Relaxed structures from a DFT study of interstitial H at the coincidence interface of NiAl(110) with two sheets of graphene

They can include metastable forms and reference structures, such as a clean host or a free molecule. Learned potentials proposed many of the starting structures, and made any amorphous part.

A slab (Al54C80HNi54), relaxed in r2SCAN+rVV10 with the first 58 atoms held:
189
Lattice="8.5725 0 0 0 12.1234 0 0 0 30.2" pbc="T T F"
C 2.044 1.199 9.864
C 3.47 1.199 9.864
C 6.331 1.199 9.865
C 7.757 1.199 9.866
C 1.327 2.412 9.865
C 4.187 2.412 9.863
C 5.614 2.412 9.862
C 8.474 2.412 9.865
C 2.045 3.624 9.863
C 3.47 3.624 9.86
C 6.331 3.624 9.861
C 7.756 3.624 9.864
C 1.327 4.836 9.861
C 4.188 4.836 9.86
C 5.614 4.836 9.861
C 8.475 4.836 9.862
C 2.044 6.049 9.86
C 3.47 6.049 9.861
C 6.331 6.049 9.863
C 7.757 6.049 9.862
C 1.327 7.261 9.861
C 4.188 7.262 9.86
C 5.614 7.262 9.861
C 8.475 7.261 9.862
C 2.045 8.473 9.863
C 3.47 8.473 9.86
C 6.331 8.473 9.861
C 7.756 8.473 9.864
C 1.327 9.686 9.865
C 4.187 9.686 9.863
C 5.614 9.685 9.862
C 8.474 9.686 9.865
C 2.044 10.899 9.864
C 3.47 10.899 9.864
C 6.331 10.898 9.865
C 7.757 10.898 9.866
C 1.327 12.11 9.864
C 4.188 12.11 9.863
C 5.613 12.11 9.865
C 8.475 12.11 9.866
Al 0.838 2.009 13.417
Al 3.696 2.007 13.418
Al 6.553 2.006 13.42
Al 0.839 6.049 13.422
Al 3.695 6.049 13.416
Al 6.554 6.049 13.416
Al 0.838 10.088 13.417
Al 3.696 10.09 13.418
Al 6.553 10.091 13.42
Ni 2.267 4.027 13.597
Ni 5.124 4.03 13.598
Ni 7.98 4.028 13.596
Ni 2.267 8.07 13.597
Ni 5.124 8.068 13.598
Ni 7.98 8.07 13.596
Ni 2.263 12.11 13.598
Ni 5.123 12.11 13.597
Ni 7.985 12.11 13.596
H 3.474 6.072 4.875
C 3.474 6.07 5.996
C 2.739 4.83 6.349
C 4.934 6.07 6.333
C 3.461 3.646 6.446
C 4.899 3.644 6.434
C 1.335 4.848 6.415
C 5.626 4.864 6.41
C 0.614 6.07 6.398
C 7.772 6.07 6.436
C 1.335 7.292 6.417
C 2.739 7.31 6.352
C 5.626 7.277 6.411
C 3.461 8.494 6.449
C 4.899 8.496 6.435
C 5.607 0.009 6.55
C 7.035 0.008 6.55
C 4.89 1.22 6.541
C 7.753 1.22 6.547
C 1.326 2.43 6.536
C 2.747 2.43 6.532
C 5.609 2.44 6.502
C 7.038 2.434 6.52
C 0.611 3.64 6.5
C 7.759 3.643 6.5
C 7.05 4.857 6.459
C 7.049 7.283 6.459
C 0.61 8.5 6.502
C 7.759 8.498 6.501
C 1.326 9.71 6.538
C 2.747 9.71 6.534
C 5.609 9.701 6.503
C 7.037 9.706 6.521
C 4.89 10.92 6.542
C 7.752 10.92 6.548
C 1.322 0.008 6.568
C 2.748 0.008 6.569
C 0.604 1.218 6.557
C 3.467 1.219 6.555
C 0.604 10.922 6.559
C 3.467 10.921 6.556
Ni 2.266 2.008 15.533
Ni 5.124 2.007 15.533
Ni 7.982 2.008 15.533
Al 0.837 4.028 15.511
Al 3.695 4.028 15.511
Al 6.553 4.028 15.511
Ni 2.267 6.049 15.533
Ni 5.124 6.049 15.533
Ni 7.981 6.049 15.533
Al 0.837 8.069 15.511
Al 3.695 8.069 15.511
Al 6.553 8.069 15.511
Ni 2.266 10.09 15.533
Ni 5.124 10.09 15.534
Ni 7.982 10.09 15.533
Al 0.837 12.11 15.512
Al 3.695 12.11 15.511
Al 6.553 12.11 15.51
Al 0.837 2.008 17.544
Al 3.695 2.007 17.544
Al 6.553 2.007 17.544
Ni 2.266 4.028 17.525
Ni 5.124 4.028 17.525
Ni 7.981 4.028 17.525
Al 0.837 6.049 17.544
Al 3.695 6.049 17.544
Al 6.552 6.049 17.544
Ni 2.266 8.069 17.525
Ni 5.124 8.069 17.525
Ni 7.981 8.069 17.525
Al 0.838 10.09 17.544
Al 3.695 10.09 17.544
Al 6.553 10.09 17.544
Ni 2.266 12.11 17.525
Ni 5.124 12.11 17.525
Ni 7.981 12.11 17.525
Ni 2.266 2.007 19.572
Ni 5.124 2.007 19.572
Ni 7.981 2.007 19.572
Al 0.837 4.028 19.555
Al 3.695 4.028 19.554
Al 6.553 4.028 19.555
Ni 2.266 6.048 19.572
Ni 5.124 6.048 19.572
Ni 7.981 6.048 19.572
Al 0.837 8.069 19.555
Al 3.695 8.069 19.555
Al 6.553 8.069 19.555
Ni 2.266 10.09 19.572
Ni 5.124 10.09 19.572
Ni 7.981 10.09 19.572
Al 0.837 12.11 19.555
Al 3.695 12.11 19.555
Al 6.552 12.11 19.555
Al 0.837 2.007 21.585
Al 3.695 2.007 21.585
Al 6.553 2.007 21.585
Ni 2.266 4.028 21.567
Ni 5.124 4.028 21.567
Ni 7.981 4.028 21.567
Al 0.837 6.048 21.585
Al 3.695 6.048 21.585
Al 6.553 6.048 21.585
Ni 2.266 8.069 21.567
Ni 5.124 8.069 21.567
Ni 7.981 8.069 21.567
Al 0.837 10.09 21.585
Al 3.695 10.09 21.585
Al 6.553 10.09 21.585
Ni 2.266 12.11 21.567
Ni 5.124 12.11 21.567
Ni 7.981 12.11 21.567
Ni 2.266 2.007 23.495
Ni 5.124 2.007 23.495
Ni 7.981 2.007 23.495
Ni 2.266 6.048 23.495
Ni 5.124 6.048 23.495
Ni 7.981 6.048 23.495
Ni 2.266 10.09 23.495
Ni 5.124 10.09 23.495
Ni 7.981 10.09 23.495
Al 0.837 4.028 23.689
Al 3.695 4.028 23.689
Al 6.553 4.028 23.689
Al 0.837 8.069 23.689
Al 3.695 8.069 23.689
Al 6.553 8.069 23.689
Al 0.837 12.11 23.689
Al 3.695 12.11 23.689
Al 6.553 12.11 23.689

A slab (Al54C80Ni54), relaxed in r2SCAN+rVV10 with the first 58 atoms held:
188
Lattice="8.5725 0 0 0 12.1234 0 0 0 30.2" pbc="T T F"
C 2.044 1.199 9.864
C 3.47 1.199 9.864
C 6.331 1.199 9.865
C 7.757 1.199 9.866
C 1.327 2.412 9.865
C 4.187 2.412 9.863
C 5.614 2.412 9.862
C 8.474 2.412 9.865
C 2.045 3.624 9.863
C 3.47 3.624 9.86
C 6.331 3.624 9.861
C 7.756 3.624 9.864
C 1.327 4.836 9.861
C 4.188 4.836 9.86
C 5.614 4.836 9.861
C 8.475 4.836 9.862
C 2.044 6.049 9.86
C 3.47 6.049 9.861
C 6.331 6.049 9.863
C 7.757 6.049 9.862
C 1.327 7.261 9.861
C 4.188 7.262 9.86
C 5.614 7.262 9.861
C 8.475 7.261 9.862
C 2.045 8.473 9.863
C 3.47 8.473 9.86
C 6.331 8.473 9.861
C 7.756 8.473 9.864
C 1.327 9.686 9.865
C 4.187 9.686 9.863
C 5.614 9.685 9.862
C 8.474 9.686 9.865
C 2.044 10.899 9.864
C 3.47 10.899 9.864
C 6.331 10.898 9.865
C 7.757 10.898 9.866
C 1.327 12.11 9.864
C 4.188 12.11 9.863
C 5.613 12.11 9.865
C 8.475 12.11 9.866
Al 0.838 2.009 13.417
Al 3.696 2.007 13.418
Al 6.553 2.006 13.42
Al 0.839 6.049 13.422
Al 3.695 6.049 13.416
Al 6.554 6.049 13.416
Al 0.838 10.088 13.417
Al 3.696 10.09 13.418
Al 6.553 10.091 13.42
Ni 2.267 4.027 13.597
Ni 5.124 4.03 13.598
Ni 7.98 4.028 13.596
Ni 2.267 8.07 13.597
Ni 5.124 8.068 13.598
Ni 7.98 8.07 13.596
Ni 2.263 12.11 13.598
Ni 5.123 12.11 13.597
Ni 7.985 12.11 13.596
C 1.365 0.007 6.495
C 2.79 0.007 6.494
C 5.652 0.007 6.495
C 7.076 0.007 6.495
C 0.647 1.219 6.494
C 3.508 1.22 6.494
C 4.933 1.219 6.494
C 7.795 1.22 6.494
C 1.365 2.432 6.492
C 2.79 2.432 6.492
C 5.652 2.432 6.492
C 7.076 2.432 6.492
C 0.647 3.644 6.49
C 3.509 3.644 6.49
C 4.933 3.644 6.49
C 7.795 3.644 6.49
C 1.365 4.857 6.488
C 2.79 4.856 6.488
C 5.652 4.857 6.488
C 7.076 4.856 6.488
C 0.647 6.069 6.487
C 3.508 6.069 6.487
C 4.933 6.069 6.487
C 7.795 6.069 6.487
C 1.365 7.281 6.488
C 2.79 7.281 6.488
C 5.652 7.281 6.488
C 7.076 7.281 6.488
C 0.647 8.493 6.49
C 3.509 8.494 6.49
C 4.933 8.493 6.49
C 7.795 8.494 6.49
C 1.365 9.706 6.492
C 2.79 9.706 6.492
C 5.652 9.706 6.492
C 7.076 9.706 6.492
C 0.647 10.918 6.494
C 3.508 10.918 6.494
C 4.933 10.918 6.494
C 7.795 10.918 6.494
Ni 2.266 2.008 15.533
Ni 5.124 2.007 15.534
Ni 7.982 2.008 15.534
Al 0.837 4.028 15.511
Al 3.695 4.028 15.512
Al 6.553 4.028 15.511
Ni 2.267 6.049 15.534
Ni 5.124 6.049 15.533
Ni 7.981 6.049 15.534
Al 0.837 8.069 15.511
Al 3.695 8.069 15.512
Al 6.553 8.069 15.512
Ni 2.266 10.09 15.534
Ni 5.124 10.09 15.534
Ni 7.982 10.09 15.534
Al 0.837 12.11 15.512
Al 3.695 12.11 15.511
Al 6.553 12.11 15.51
Al 0.837 2.008 17.545
Al 3.695 2.008 17.545
Al 6.553 2.008 17.544
Ni 2.266 4.028 17.525
Ni 5.124 4.028 17.525
Ni 7.981 4.028 17.525
Al 0.837 6.049 17.544
Al 3.695 6.049 17.545
Al 6.552 6.049 17.545
Ni 2.266 8.069 17.525
Ni 5.124 8.069 17.525
Ni 7.981 8.069 17.525
Al 0.837 10.09 17.545
Al 3.695 10.09 17.545
Al 6.553 10.09 17.544
Ni 2.266 12.11 17.526
Ni 5.124 12.11 17.525
Ni 7.981 12.11 17.526
Ni 2.266 2.008 19.573
Ni 5.124 2.008 19.573
Ni 7.981 2.008 19.573
Al 0.837 4.028 19.555
Al 3.695 4.028 19.555
Al 6.553 4.028 19.555
Ni 2.266 6.049 19.573
Ni 5.124 6.049 19.573
Ni 7.981 6.049 19.573
Al 0.837 8.069 19.555
Al 3.695 8.069 19.555
Al 6.553 8.069 19.555
Ni 2.266 10.09 19.573
Ni 5.124 10.09 19.573
Ni 7.981 10.09 19.573
Al 0.837 12.11 19.555
Al 3.695 12.11 19.555
Al 6.552 12.11 19.555
Al 0.837 2.008 21.586
Al 3.695 2.008 21.586
Al 6.552 2.008 21.586
Ni 2.266 4.028 21.568
Ni 5.124 4.028 21.568
Ni 7.981 4.028 21.568
Al 0.837 6.049 21.586
Al 3.695 6.049 21.586
Al 6.553 6.049 21.586
Ni 2.266 8.069 21.568
Ni 5.124 8.069 21.568
Ni 7.981 8.069 21.568
Al 0.837 10.09 21.586
Al 3.695 10.09 21.586
Al 6.552 10.09 21.586
Ni 2.266 12.11 21.568
Ni 5.124 12.11 21.568
Ni 7.981 12.11 21.568
Ni 2.266 2.008 23.496
Ni 5.124 2.008 23.496
Ni 7.981 2.008 23.496
Ni 2.266 6.049 23.496
Ni 5.124 6.049 23.496
Ni 7.981 6.049 23.496
Ni 2.266 10.09 23.496
Ni 5.124 10.09 23.496
Ni 7.981 10.09 23.496
Al 0.837 4.028 23.69
Al 3.695 4.028 23.69
Al 6.552 4.028 23.69
Al 0.837 8.069 23.69
Al 3.695 8.069 23.69
Al 6.552 8.069 23.69
Al 0.837 12.11 23.69
Al 3.695 12.11 23.69
Al 6.552 12.11 23.69

A slab (Al54C80Ni54), relaxed in r2SCAN+rVV10 with the first 58 atoms held:
188
Lattice="8.5725 0 0 0 12.1234 0 0 0 30.2" pbc="T T F"
C 2.044 1.199 9.864
C 3.47 1.199 9.864
C 6.331 1.199 9.865
C 7.757 1.199 9.866
C 1.327 2.412 9.865
C 4.187 2.412 9.863
C 5.614 2.412 9.862
C 8.474 2.412 9.865
C 2.045 3.624 9.863
C 3.47 3.624 9.86
C 6.331 3.624 9.861
C 7.756 3.624 9.864
C 1.327 4.836 9.861
C 4.188 4.836 9.86
C 5.614 4.836 9.861
C 8.475 4.836 9.862
C 2.044 6.049 9.86
C 3.47 6.049 9.861
C 6.331 6.049 9.863
C 7.757 6.049 9.862
C 1.327 7.261 9.861
C 4.188 7.262 9.86
C 5.614 7.262 9.861
C 8.475 7.261 9.862
C 2.045 8.473 9.863
C 3.47 8.473 9.86
C 6.331 8.473 9.861
C 7.756 8.473 9.864
C 1.327 9.686 9.865
C 4.187 9.686 9.863
C 5.614 9.685 9.862
C 8.474 9.686 9.865
C 2.044 10.899 9.864
C 3.47 10.899 9.864
C 6.331 10.898 9.865
C 7.757 10.898 9.866
C 1.327 12.11 9.864
C 4.188 12.11 9.863
C 5.613 12.11 9.865
C 8.475 12.11 9.866
Al 0.838 2.009 13.417
Al 3.696 2.007 13.418
Al 6.553 2.006 13.42
Al 0.839 6.049 13.422
Al 3.695 6.049 13.416
Al 6.554 6.049 13.416
Al 0.838 10.088 13.417
Al 3.696 10.09 13.418
Al 6.553 10.091 13.42
Ni 2.267 4.027 13.597
Ni 5.124 4.03 13.598
Ni 7.98 4.028 13.596
Ni 2.267 8.07 13.597
Ni 5.124 8.068 13.598
Ni 7.98 8.07 13.596
Ni 2.263 12.11 13.598
Ni 5.123 12.11 13.597
Ni 7.985 12.11 13.596
C 0.637 1.096 6.492
C 3.499 1.097 6.491
C 4.923 1.096 6.491
C 7.785 1.097 6.492
C 1.356 2.309 6.491
C 2.78 2.309 6.491
C 5.642 2.309 6.491
C 7.067 2.309 6.491
C 0.637 3.521 6.491
C 3.499 3.521 6.491
C 4.923 3.521 6.49
C 7.785 3.521 6.491
C 1.356 4.734 6.49
C 2.78 4.733 6.49
C 5.642 4.734 6.49
C 7.067 4.733 6.49
C 0.637 5.946 6.49
C 3.499 5.946 6.49
C 4.923 5.946 6.49
C 7.785 5.946 6.49
C 1.356 7.158 6.49
C 2.78 7.158 6.49
C 5.642 7.158 6.49
C 7.067 7.158 6.49
C 0.637 8.37 6.491
C 3.499 8.371 6.491
C 4.923 8.37 6.491
C 7.785 8.371 6.491
C 1.356 9.583 6.491
C 2.78 9.583 6.491
C 5.642 9.583 6.491
C 7.067 9.583 6.491
C 0.637 10.795 6.492
C 3.499 10.795 6.492
C 4.923 10.795 6.492
C 7.785 10.795 6.492
C 1.356 12.008 6.492
C 2.78 12.007 6.492
C 5.642 12.008 6.492
C 7.067 12.007 6.492
Ni 2.266 2.008 15.533
Ni 5.124 2.007 15.534
Ni 7.982 2.008 15.534
Al 0.837 4.028 15.511
Al 3.695 4.028 15.511
Al 6.553 4.028 15.511
Ni 2.267 6.049 15.534
Ni 5.124 6.049 15.533
Ni 7.981 6.049 15.533
Al 0.837 8.069 15.511
Al 3.695 8.069 15.512
Al 6.553 8.069 15.511
Ni 2.266 10.09 15.534
Ni 5.124 10.09 15.534
Ni 7.982 10.09 15.534
Al 0.837 12.11 15.512
Al 3.695 12.11 15.511
Al 6.553 12.11 15.51
Al 0.837 2.008 17.545
Al 3.695 2.008 17.544
Al 6.553 2.008 17.544
Ni 2.266 4.028 17.525
Ni 5.124 4.028 17.525
Ni 7.981 4.028 17.525
Al 0.837 6.049 17.544
Al 3.695 6.049 17.545
Al 6.552 6.049 17.545
Ni 2.266 8.069 17.525
Ni 5.124 8.069 17.525
Ni 7.981 8.069 17.525
Al 0.837 10.09 17.545
Al 3.695 10.09 17.544
Al 6.553 10.09 17.544
Ni 2.266 12.11 17.526
Ni 5.124 12.11 17.525
Ni 7.981 12.11 17.526
Ni 2.266 2.008 19.573
Ni 5.124 2.008 19.573
Ni 7.981 2.008 19.573
Al 0.837 4.028 19.555
Al 3.695 4.028 19.555
Al 6.553 4.028 19.555
Ni 2.266 6.049 19.572
Ni 5.124 6.049 19.573
Ni 7.981 6.049 19.572
Al 0.837 8.069 19.555
Al 3.695 8.069 19.555
Al 6.553 8.069 19.555
Ni 2.266 10.09 19.573
Ni 5.124 10.09 19.573
Ni 7.981 10.09 19.573
Al 0.837 12.11 19.555
Al 3.695 12.11 19.555
Al 6.552 12.11 19.555
Al 0.837 2.008 21.585
Al 3.695 2.008 21.585
Al 6.553 2.008 21.585
Ni 2.266 4.028 21.568
Ni 5.124 4.028 21.568
Ni 7.981 4.028 21.568
Al 0.837 6.049 21.585
Al 3.695 6.049 21.585
Al 6.553 6.049 21.585
Ni 2.266 8.069 21.568
Ni 5.124 8.069 21.568
Ni 7.981 8.069 21.568
Al 0.837 10.09 21.585
Al 3.695 10.09 21.585
Al 6.552 10.09 21.585
Ni 2.266 12.11 21.568
Ni 5.124 12.11 21.568
Ni 7.981 12.11 21.568
Ni 2.266 2.008 23.496
Ni 5.124 2.008 23.496
Ni 7.981 2.008 23.496
Ni 2.266 6.049 23.496
Ni 5.124 6.049 23.496
Ni 7.982 6.049 23.496
Ni 2.266 10.09 23.496
Ni 5.124 10.09 23.496
Ni 7.981 10.09 23.496
Al 0.837 4.028 23.689
Al 3.695 4.028 23.689
Al 6.553 4.028 23.689
Al 0.837 8.069 23.689
Al 3.695 8.069 23.689
Al 6.553 8.069 23.689
Al 0.837 12.11 23.689
Al 3.695 12.11 23.689
Al 6.552 12.11 23.689
